Relaxed crystal structures

Na3RhF6 (Fm-3m), relaxed in r2SCAN+rVV10:
{"group": "Fm-3m", "cell": {"a": 8.146}, "sites": [["Na", "4a", 0, 0, 0], ["Na", "8c", 0.25, 0.25, 0.25], ["Rh", "4b", 0.5, 0.5, 0.5], ["F", "24e", 0.2595, 0, 0]]}

Na3AlF6 (Fm-3m), relaxed in r2SCAN+rVV10:
{"group": "Fm-3m", "cell": {"a": 7.828}, "sites": [["Na", "4a", 0, 0, 0], ["Na", "8c", 0.25, 0.25, 0.25], ["Al", "4b", 0.5, 0.5, 0.5], ["F", "24e", 0.2712, 0, 0]]}

K2NaAlF6 (Fm-3m), relaxed in r2SCAN+rVV10:
{"group": "Fm-3m", "cell": {"a": 8.032}, "sites": [["Na", "4a", 0, 0, 0], ["K", "8c", 0.25, 0.25, 0.25], ["Al", "4b", 0.5, 0.5, 0.5], ["F", "24e", 0.2748, 0, 0]]}

Na2LiAlF6 (Fm-3m), relaxed in r2SCAN+rVV10:
{"group": "Fm-3m", "cell": {"a": 7.456}, "sites": [["Li", "4a", 0, 0, 0], ["Na", "8c", 0.25, 0.25, 0.25], ["Al", "4b", 0.5, 0.5, 0.5], ["F", "24e", 0.2598, 0, 0]]}

K3AlF6 (Fm-3m), relaxed in r2SCAN+rVV10:
{"group": "Fm-3m", "cell": {"a": 8.493}, "sites": [["K", "4a", 0, 0, 0], ["K", "8c", 0.25, 0.25, 0.25], ["Al", "4b", 0.5, 0.5, 0.5], ["F", "24e", 0.2877, 0, 0]]}

K3AlF6 (P21/c), no spin, relaxed in r2SCAN+rVV10:
{"group": "P2_1/n", "cell": {"a": 5.939, "b": 6.04, "c": 8.441, "beta": 89.69}, "sites": [["Al", "2a", 0, 0, 0], ["K", "2d", 0, 0, 0.5], ["K", "4e", 0.5093, 0.9598, 0.2505], ["F", "4e", 0.0738, 0.0249, 0.2071], ["F", "4e", 0.7534, 0.1706, 0.0347], ["F", "4e", 0.1648, 0.2465, 0.9559]]}

Na3ScF6 (Fm-3m), relaxed in r2SCAN+rVV10:
{"group": "Fm-3m", "cell": {"a": 8.249}, "sites": [["Na", "4a", 0, 0, 0], ["Na", "8c", 0.25, 0.25, 0.25], ["Sc", "4b", 0.5, 0.5, 0.5], ["F", "24e", 0.259, 0, 0]]}

Na3YF6 (Fm-3m), relaxed in r2SCAN+rVV10:
{"group": "Fm-3m", "cell": {"a": 8.578}, "sites": [["Na", "4a", 0, 0, 0], ["Na", "8c", 0.25, 0.25, 0.25], ["Y", "4b", 0.5, 0.5, 0.5], ["F", "24e", 0.2511, 0, 0]]}

Na3BF6 (Fm-3m), relaxed in r2SCAN+rVV10:
{"group": "Fm-3m", "cell": {"a": 7.455}, "sites": [["Na", "4a", 0, 0, 0], ["Na", "8c", 0.25, 0.25, 0.25], ["B", "4b", 0.5, 0.5, 0.5], ["F", "24e", 0.2837, 0, 0]]}

KNa2AlF6 (Fm-3m), relaxed in r2SCAN+rVV10:
{"group": "Fm-3m", "cell": {"a": 8.393}, "sites": [["K", "4a", 0, 0, 0], ["Na", "8c", 0.25, 0.25, 0.25], ["Al", "4b", 0.5, 0.5, 0.5], ["F", "24e", 0.2861, 0, 0]]}

Li3AlF6 (Fm-3m), relaxed in r2SCAN+rVV10:
{"group": "Fm-3m", "cell": {"a": 7.364}, "sites": [["Li", "4a", 0, 0, 0], ["Li", "8c", 0.25, 0.25, 0.25], ["Al", "4b", 0.5, 0.5, 0.5], ["F", "24e", 0.2582, 0, 0]]}
